Relaxed structures from a DFT study of CH3Cl adsorbed on Al-terminated RuAl(100)

They can include metastable forms and reference structures, such as a clean host or a free molecule. Learned potentials proposed many of the starting structures, and made any amorphous part.

A slab (Al48CClH3Ru36), relaxed in rev-vdW-DF2 with the first 48 atoms held:
89
Lattice="10.7907 0 0 -4.1503 9.9606 0 0 0 27.5" pbc="T T F"
Al 0 0 6
Al 4.15 0.83 6
Al 8.3 1.66 6
Al 1.66 2.49 6
Al 5.81 3.32 6
Al -0.83 4.15 6
Al 3.32 4.98 6
Al 7.471 5.81 6
Al 0.83 6.64 6
Al 4.98 7.471 6
Al -1.66 8.3 6
Al 2.49 9.131 6
Ru 2.075 0.415 7.496
Ru 6.225 1.245 7.496
Ru -0.415 2.075 7.496
Ru 3.735 2.905 7.496
Ru 7.886 3.735 7.496
Ru 1.245 4.565 7.496
Ru 5.395 5.395 7.496
Ru -1.245 6.225 7.496
Ru 2.905 7.056 7.496
Ru 7.055 7.886 7.496
Ru 0.415 8.716 7.496
Ru 4.565 9.546 7.496
Al 0 0 8.993
Al 4.15 0.83 8.993
Al 8.3 1.66 8.993
Al 1.66 2.49 8.993
Al 5.81 3.32 8.993
Al -0.83 4.15 8.993
Al 3.32 4.98 8.993
Al 7.471 5.81 8.993
Al 0.83 6.64 8.993
Al 4.98 7.471 8.993
Al -1.66 8.3 8.993
Al 2.49 9.131 8.993
Ru 2.075 0.415 10.489
Ru 6.225 1.245 10.489
Ru -0.415 2.075 10.489
Ru 3.735 2.905 10.489
Ru 7.886 3.735 10.489
Ru 1.245 4.565 10.489
Ru 5.395 5.395 10.489
Ru -1.245 6.225 10.489
Ru 2.905 7.056 10.489
Ru 7.055 7.886 10.489
Ru 0.415 8.716 10.489
Ru 4.565 9.546 10.489
Al 0 0.005 11.968
Al 4.149 0.831 11.965
Al 8.302 1.662 11.969
Al 1.659 2.492 11.969
Al 5.814 3.321 11.967
Al -0.829 4.152 11.974
Al 3.315 4.979 11.968
Al 7.472 5.81 11.969
Al 0.827 6.636 11.969
Al 4.982 7.47 11.965
Al -1.66 8.295 11.969
Al 2.49 9.132 11.965
Ru 2.076 0.412 13.53
Ru 6.224 1.244 13.528
Ru -0.416 2.081 13.54
Ru 3.739 2.905 13.528
Ru 7.89 3.737 13.534
Ru 1.237 4.562 13.547
Ru 5.391 5.396 13.53
Ru 2.908 7.058 13.524
Ru 7.053 7.889 13.527
Ru 0.416 8.719 13.525
Ru 4.564 9.544 13.528
Ru -1.246 6.217 13.55
Al -0.003 0.006 14.79
Al 4.151 0.831 14.793
Al 8.299 1.66 14.79
Al 1.666 2.486 14.789
Al 5.818 3.321 14.789
Al -0.834 4.145 14.844
Al 3.314 4.979 14.79
Al 7.462 5.812 14.789
Al 0.837 6.648 14.778
Al 4.981 7.472 14.793
Al -1.66 8.297 14.789
Al 2.49 9.131 14.792
Cl -0.9 4.007 17.529
H -0.696 6.367 17.712
H 0.9 5.528 17.845
C -0.149 5.529 18.16
H -0.245 5.516 19.25

A slab (Al48CClH3Ru36), relaxed in rev-vdW-DF2 with the first 48 atoms held:
89
Lattice="10.7907 0 0 -4.1503 9.9606 0 0 0 27.5" pbc="T T F"
Al 0 0 6
Al 4.15 0.83 6
Al 8.3 1.66 6
Al 1.66 2.49 6
Al 5.81 3.32 6
Al -0.83 4.15 6
Al 3.32 4.98 6
Al 7.471 5.81 6
Al 0.83 6.64 6
Al 4.98 7.471 6
Al -1.66 8.3 6
Al 2.49 9.131 6
Ru 2.075 0.415 7.496
Ru 6.225 1.245 7.496
Ru -0.415 2.075 7.496
Ru 3.735 2.905 7.496
Ru 7.886 3.735 7.496
Ru 1.245 4.565 7.496
Ru 5.395 5.395 7.496
Ru -1.245 6.225 7.496
Ru 2.905 7.056 7.496
Ru 7.055 7.886 7.496
Ru 0.415 8.716 7.496
Ru 4.565 9.546 7.496
Al 0 0 8.993
Al 4.15 0.83 8.993
Al 8.3 1.66 8.993
Al 1.66 2.49 8.993
Al 5.81 3.32 8.993
Al -0.83 4.15 8.993
Al 3.32 4.98 8.993
Al 7.471 5.81 8.993
Al 0.83 6.64 8.993
Al 4.98 7.471 8.993
Al -1.66 8.3 8.993
Al 2.49 9.131 8.993
Ru 2.075 0.415 10.489
Ru 6.225 1.245 10.489
Ru -0.415 2.075 10.489
Ru 3.735 2.905 10.489
Ru 7.886 3.735 10.489
Ru 1.245 4.565 10.489
Ru 5.395 5.395 10.489
Ru -1.245 6.225 10.489
Ru 2.905 7.056 10.489
Ru 7.055 7.886 10.489
Ru 0.415 8.716 10.489
Ru 4.565 9.546 10.489
Al 4.15 0.83 11.965
Al 8.302 1.655 11.968
Al 1.661 2.49 11.966
Al 5.81 3.325 11.967
Al -0.831 4.151 11.965
Al 3.321 4.983 11.969
Al 7.47 5.811 11.968
Al 0.836 6.641 11.968
Al 4.979 7.472 11.974
Al -1.665 8.299 11.967
Al 2.493 9.128 11.969
Al 6.638 9.959 11.969
Ru 2.077 0.416 13.529
Ru 6.223 1.251 13.525
Ru -0.414 2.077 13.527
Ru 3.735 2.903 13.529
Ru 7.887 3.732 13.529
Ru 1.244 4.563 13.527
Ru 5.395 5.401 13.535
Ru -1.242 6.225 13.528
Ru 2.913 7.056 13.55
Ru 7.05 7.884 13.536
Ru 0.409 8.715 13.525
Ru 4.568 9.539 13.549
Al 0.005 0.004 14.789
Al 4.152 0.829 14.792
Al 8.302 1.656 14.79
Al 1.66 2.49 14.793
Al 5.81 3.329 14.79
Al -0.831 4.151 14.793
Al 3.319 4.974 14.789
Al 7.472 5.809 14.79
Al 0.834 6.64 14.79
Al 4.986 7.467 14.843
Al -1.668 8.298 14.79
Al 2.48 9.138 14.777
Cl 5.113 7.397 17.533
H 2.778 7.784 17.741
H 3.735 9.318 17.78
C 3.662 8.288 18.148
H 3.688 8.245 19.241

A slab (Al48CClH3Ru36), relaxed in rev-vdW-DF2 with the first 48 atoms held:
89
Lattice="10.7907 0 0 -4.1503 9.9606 0 0 0 27.5" pbc="T T F"
Al 0 0 6
Al 4.15 0.83 6
Al 8.3 1.66 6
Al 1.66 2.49 6
Al 5.81 3.32 6
Al -0.83 4.15 6
Al 3.32 4.98 6
Al 7.471 5.81 6
Al 0.83 6.64 6
Al 4.98 7.471 6
Al -1.66 8.3 6
Al 2.49 9.131 6
Ru 2.075 0.415 7.496
Ru 6.225 1.245 7.496
Ru -0.415 2.075 7.496
Ru 3.735 2.905 7.496
Ru 7.886 3.735 7.496
Ru 1.245 4.565 7.496
Ru 5.395 5.395 7.496
Ru -1.245 6.225 7.496
Ru 2.905 7.056 7.496
Ru 7.055 7.886 7.496
Ru 0.415 8.716 7.496
Ru 4.565 9.546 7.496
Al 0 0 8.993
Al 4.15 0.83 8.993
Al 8.3 1.66 8.993
Al 1.66 2.49 8.993
Al 5.81 3.32 8.993
Al -0.83 4.15 8.993
Al 3.32 4.98 8.993
Al 7.471 5.81 8.993
Al 0.83 6.64 8.993
Al 4.98 7.471 8.993
Al -1.66 8.3 8.993
Al 2.49 9.131 8.993
Ru 2.075 0.415 10.489
Ru 6.225 1.245 10.489
Ru -0.415 2.075 10.489
Ru 3.735 2.905 10.489
Ru 7.886 3.735 10.489
Ru 1.245 4.565 10.489
Ru 5.395 5.395 10.489
Ru -1.245 6.225 10.489
Ru 2.905 7.056 10.489
Ru 7.055 7.886 10.489
Ru 0.415 8.716 10.489
Ru 4.565 9.546 10.489
Al 0 0 11.965
Al 4.152 0.832 11.969
Al 8.297 1.662 11.969
Al 1.665 2.491 11.967
Al 5.812 3.319 11.974
Al -0.836 4.15 11.968
Al 3.321 4.98 11.968
Al 7.47 5.807 11.969
Al 0.831 6.64 11.965
Al 4.981 7.466 11.967
Al -1.661 8.301 11.966
Al 2.488 9.136 11.968
Ru 2.073 0.414 13.529
Ru 6.223 1.252 13.548
Ru -0.409 2.075 13.525
Ru 3.741 2.907 13.537
Ru 1.242 4.566 13.528
Ru 5.396 5.39 13.535
Ru -1.244 6.228 13.527
Ru 2.903 7.058 13.529
Ru 7.056 7.888 13.529
Ru 0.413 8.713 13.527
Ru 4.567 9.54 13.525
Ru 7.878 3.735 13.55
Al 10.789 0.001 14.792
Al 4.146 0.827 14.789
Al 8.311 1.652 14.777
Al 1.668 2.493 14.79
Al 5.805 3.324 14.843
Al -0.833 4.15 14.79
Al 3.319 4.982 14.79
Al 7.471 5.817 14.789
Al 0.831 6.64 14.792
Al 4.981 7.462 14.79
Al -1.66 8.301 14.793
Al 2.489 9.135 14.79
Cl 5.677 3.394 17.53
H 8.018 3.028 17.7
H 7.072 1.491 17.818
C 7.147 2.534 18.145
H 7.145 2.618 19.236

A slab (Al48CClH3Ru36), relaxed in rev-vdW-DF2 with the first 48 atoms held:
89
Lattice="10.7907 0 0 -4.1503 9.9606 0 0 0 27.5" pbc="T T F"
Al 0 0 6
Al 4.15 0.83 6
Al 8.3 1.66 6
Al 1.66 2.49 6
Al 5.81 3.32 6
Al -0.83 4.15 6
Al 3.32 4.98 6
Al 7.471 5.81 6
Al 0.83 6.64 6
Al 4.98 7.471 6
Al -1.66 8.3 6
Al 2.49 9.131 6
Ru 2.075 0.415 7.496
Ru 6.225 1.245 7.496
Ru -0.415 2.075 7.496
Ru 3.735 2.905 7.496
Ru 7.886 3.735 7.496
Ru 1.245 4.565 7.496
Ru 5.395 5.395 7.496
Ru -1.245 6.225 7.496
Ru 2.905 7.056 7.496
Ru 7.055 7.886 7.496
Ru 0.415 8.716 7.496
Ru 4.565 9.546 7.496
Al 0 0 8.993
Al 4.15 0.83 8.993
Al 8.3 1.66 8.993
Al 1.66 2.49 8.993
Al 5.81 3.32 8.993
Al -0.83 4.15 8.993
Al 3.32 4.98 8.993
Al 7.471 5.81 8.993
Al 0.83 6.64 8.993
Al 4.98 7.471 8.993
Al -1.66 8.3 8.993
Al 2.49 9.131 8.993
Ru 2.075 0.415 10.489
Ru 6.225 1.245 10.489
Ru -0.415 2.075 10.489
Ru 3.735 2.905 10.489
Ru 7.886 3.735 10.489
Ru 1.245 4.565 10.489
Ru 5.395 5.395 10.489
Ru -1.245 6.225 10.489
Ru 2.905 7.056 10.489
Ru 7.055 7.886 10.489
Ru 0.415 8.716 10.489
Ru 4.565 9.546 10.489
Al 4.146 0.829 11.967
Al 8.302 1.659 11.969
Al 1.659 2.488 11.969
Al 5.811 3.319 11.965
Al -0.83 4.146 11.967
Al 3.32 4.979 11.965
Al 7.47 5.816 11.968
Al 0.829 6.641 11.965
Al 4.983 7.475 11.968
Al -1.662 8.301 11.969
Al 2.495 9.132 11.968
Al 6.64 9.959 11.974
Ru 2.07 0.413 13.536
Ru 6.221 1.246 13.528
Ru -0.414 2.069 13.537
Ru 3.736 2.906 13.528
Ru 7.884 3.739 13.53
Ru 1.246 4.567 13.528
Ru 5.395 5.392 13.524
Ru -1.243 6.222 13.527
Ru 2.902 7.053 13.524
Ru 7.056 7.894 13.549
Ru 0.419 8.715 13.53
Ru 4.573 9.549 13.549
Al 0.004 0.006 14.844
Al 4.143 0.83 14.789
Al 8.295 1.666 14.789
Al 1.661 2.49 14.79
Al 5.81 3.319 14.793
Al -0.827 4.144 14.789
Al 3.32 4.98 14.792
Al 7.47 5.815 14.79
Al 0.829 6.639 14.793
Al 4.974 7.462 14.778
Al -1.653 8.298 14.789
Al 2.495 9.132 14.79
Cl 0.087 0.132 17.525
H 6.316 7.763 17.753
H 4.793 8.737 17.788
C 5.823 8.656 18.154
H 5.869 8.69 19.246

A slab (Al48CClH3Ru36), relaxed in rev-vdW-DF2 with the first 48 atoms held:
89
Lattice="10.7907 0 0 -4.1503 9.9606 0 0 0 27.5" pbc="T T F"
Al 0 0 6
Al 4.15 0.83 6
Al 8.3 1.66 6
Al 1.66 2.49 6
Al 5.81 3.32 6
Al -0.83 4.15 6
Al 3.32 4.98 6
Al 7.471 5.81 6
Al 0.83 6.64 6
Al 4.98 7.471 6
Al -1.66 8.3 6
Al 2.49 9.131 6
Ru 2.075 0.415 7.496
Ru 6.225 1.245 7.496
Ru -0.415 2.075 7.496
Ru 3.735 2.905 7.496
Ru 7.886 3.735 7.496
Ru 1.245 4.565 7.496
Ru 5.395 5.395 7.496
Ru -1.245 6.225 7.496
Ru 2.905 7.056 7.496
Ru 7.055 7.886 7.496
Ru 0.415 8.716 7.496
Ru 4.565 9.546 7.496
Al 0 0 8.993
Al 4.15 0.83 8.993
Al 8.3 1.66 8.993
Al 1.66 2.49 8.993
Al 5.81 3.32 8.993
Al -0.83 4.15 8.993
Al 3.32 4.98 8.993
Al 7.471 5.81 8.993
Al 0.83 6.64 8.993
Al 4.98 7.471 8.993
Al -1.66 8.3 8.993
Al 2.49 9.131 8.993
Ru 2.075 0.415 10.489
Ru 6.225 1.245 10.489
Ru -0.415 2.075 10.489
Ru 3.735 2.905 10.489
Ru 7.886 3.735 10.489
Ru 1.245 4.565 10.489
Ru 5.395 5.395 10.489
Ru -1.245 6.225 10.489
Ru 2.905 7.056 10.489
Ru 7.055 7.886 10.489
Ru 0.415 8.716 10.489
Ru 4.565 9.546 10.489
Al -0.002 0.006 11.968
Al 4.15 0.83 11.965
Al 8.303 1.662 11.969
Al 1.657 2.492 11.969
Al 5.815 3.321 11.967
Al -0.828 4.149 11.974
Al 3.315 4.98 11.968
Al 7.471 5.81 11.968
Al 0.829 6.638 11.969
Al 4.981 7.47 11.965
Al -1.659 8.296 11.967
Al 2.49 9.131 11.966
Ru 2.077 0.409 13.525
Ru 6.223 1.244 13.529
Ru 3.741 2.905 13.525
Ru 7.891 3.737 13.534
Ru 1.238 4.565 13.548
Ru 5.392 5.396 13.529
Ru -1.245 6.219 13.537
Ru 2.907 7.058 13.527
Ru 7.054 7.888 13.528
Ru 0.415 8.717 13.529
Ru 4.564 9.543 13.527
Ru -0.417 2.082 13.55
Al -0.002 0.003 14.79
Al 4.149 0.831 14.792
Al 8.295 1.657 14.789
Al 1.671 2.484 14.778
Al 5.819 3.323 14.79
Al -0.836 4.154 14.843
Al 3.316 4.98 14.79
Al 7.469 5.811 14.79
Al 0.832 6.646 14.789
Al 4.981 7.47 14.793
Al -1.66 8.292 14.79
Al 2.49 9.131 14.793
Cl -0.948 4.253 17.53
H 0.253 2.212 17.735
H 1.338 3.657 17.792
C 0.401 3.216 18.149
H 0.342 3.218 19.241
